Relaxed structures from a DFT study of these cases:
- a full inhibitor layer of hexanethiol (bound by HexSH → C6H13* + S* + ½ H2) on bare Mo(110)
- an inhibitor layer of hexanethiol (bound by HexSH → C6H13* + S* + ½ H2) on bare Mo(110)

They can include metastable forms and reference structures, such as a clean host or a free molecule. Learned potentials proposed many of the starting structures, and made any amorphous part.

A slab (C18H39Mo88S3), relaxed in r2SCAN+rVV10 with the first 44 atoms held:
148
Lattice="12.9631 0 0 -6.1003 11.8623 0 0 0 27.5" pbc="T T F"
Mo 6.482 0 6
Mo 9.15 0.539 6
Mo 11.819 1.078 6
Mo 1.525 1.618 6
Mo 4.194 2.157 6
Mo 6.863 2.696 6
Mo 9.532 3.235 6
Mo -0.762 3.774 6
Mo 1.906 4.314 6
Mo 4.575 4.853 6
Mo 7.244 5.392 6
Mo -3.05 5.931 6
Mo -0.381 6.47 6
Mo 2.288 7.01 6
Mo 4.957 7.549 6
Mo 7.625 8.088 6
Mo -2.669 8.627 6
Mo 0 9.166 6
Mo 2.669 9.706 6
Mo 5.338 10.245 6
Mo -4.957 10.784 6
Mo -2.288 11.323 6
Mo 0 0 8.223
Mo 2.669 0.539 8.223
Mo 5.338 1.078 8.223
Mo 8.007 1.618 8.223
Mo 10.676 2.157 8.223
Mo 0.381 2.696 8.223
Mo 3.05 3.235 8.223
Mo 5.719 3.774 8.223
Mo 8.388 4.314 8.223
Mo -1.906 4.853 8.223
Mo 0.763 5.392 8.223
Mo 3.431 5.931 8.223
Mo 6.1 6.47 8.223
Mo 8.769 7.01 8.223
Mo -1.525 7.549 8.223
Mo 1.144 8.088 8.223
Mo 3.813 8.627 8.223
Mo 6.482 9.166 8.223
Mo -3.813 9.706 8.223
Mo -1.144 10.245 8.223
Mo 1.525 10.784 8.223
Mo 4.194 11.323 8.223
Mo 11.83 1.096 10.429
Mo -0.715 3.77 10.441
Mo 4.605 4.82 10.412
Mo 4.957 7.537 10.448
Mo 7.6 8.111 10.415
Mo -0.032 9.18 10.431
Mo 9.137 0.527 10.463
Mo 1.523 1.625 10.454
Mo 4.199 2.153 10.465
Mo 6.891 2.696 10.467
Mo 9.55 3.251 10.468
Mo 1.914 4.312 10.486
Mo 7.259 5.395 10.471
Mo 9.915 5.926 10.458
Mo -0.39 6.472 10.474
Mo 2.281 7.012 10.457
Mo -2.66 8.629 10.471
Mo 2.655 9.7 10.512
Mo 5.316 10.227 10.485
Mo -4.969 10.789 10.452
Mo -2.301 11.328 10.452
Mo 0.355 11.857 10.466
Mo 2.731 0.529 12.587
Mo 5.401 1.113 12.609
Mo 8.025 1.663 12.587
Mo 10.682 2.157 12.561
Mo 3.064 3.264 12.635
Mo 5.722 3.78 12.581
Mo -1.824 4.808 12.611
Mo 3.513 5.92 12.575
Mo 6.092 6.456 12.571
Mo 8.723 7.046 12.589
Mo -1.553 7.529 12.636
Mo 1.006 8.073 12.583
Mo -3.892 9.688 12.582
Mo 4.243 11.422 12.616
Mo -6.066 11.823 12.596
Mo 0.41 2.672 12.684
Mo 8.406 4.314 12.678
Mo 0.802 5.387 12.707
Mo 3.748 8.614 12.736
Mo 6.461 9.146 12.681
Mo -1.165 10.263 12.723
Mo 1.502 10.774 12.67
S 9.87 5.868 14.336
S 2.301 7.015 14.318
C 7.467 10.196 14.4
S 3.131 10.34 14.407
C -1.768 11.836 14.356
H -0.165 2.042 14.536
C 1.377 3.671 14.462
H 5.871 8.608 14.488
H -1.364 9.598 14.549
H 3.292 0.36 14.591
H 5.007 0.785 14.741
H -4.424 10.023 14.685
H -5.705 11.262 14.677
H 2.44 3.477 14.765
H 1.201 4.717 14.79
C 0.426 2.764 15.222
H 6.407 6.435 15.218
C 6.577 9.248 15.174
C -1.54 10.574 15.172
H 8.264 7.983 15.568
H 1.814 1.221 15.745
H -0.376 3.361 15.665
H 0.579 8.777 15.679
H 5.814 9.805 15.726
H -2.474 10.28 15.662
H 0.437 11.18 15.754
H 4.347 5.231 16.022
C 7.298 8.212 16.033
H 12.328 0.535 16.234
C 6.519 6.915 16.21
H 4.521 7.73 16.219
C -0.395 10.611 16.181
C 1.07 1.849 16.253
H -1.778 8.165 16.275
H -0.002 6.444 16.421
C 0.092 9.215 16.558
H 7.12 6.209 16.793
C 5.14 7.069 16.837
C 0.055 0.965 16.971
H 1.621 2.468 16.968
C 4.434 5.729 16.993
C -0.996 8.259 17.038
H 7.51 8.661 17.011
H -4.832 11.059 17.095
H -0.743 11.156 17.067
C -0.445 6.868 17.327
H 0.872 9.299 17.322
H 3.426 5.85 17.395
H -0.563 1.585 17.631
H 4.991 5.064 17.658
H -1.229 6.189 17.666
H 5.237 7.561 17.813
C -5.402 11.702 17.778
H -1.485 8.668 17.931
H 0.334 6.903 18.093
H 6.772 11.072 18.202
H 2.47 0.881 18.498
C 1.614 0.33 18.893
H -4.097 11.358 19.479
H 1.078 0.995 19.575
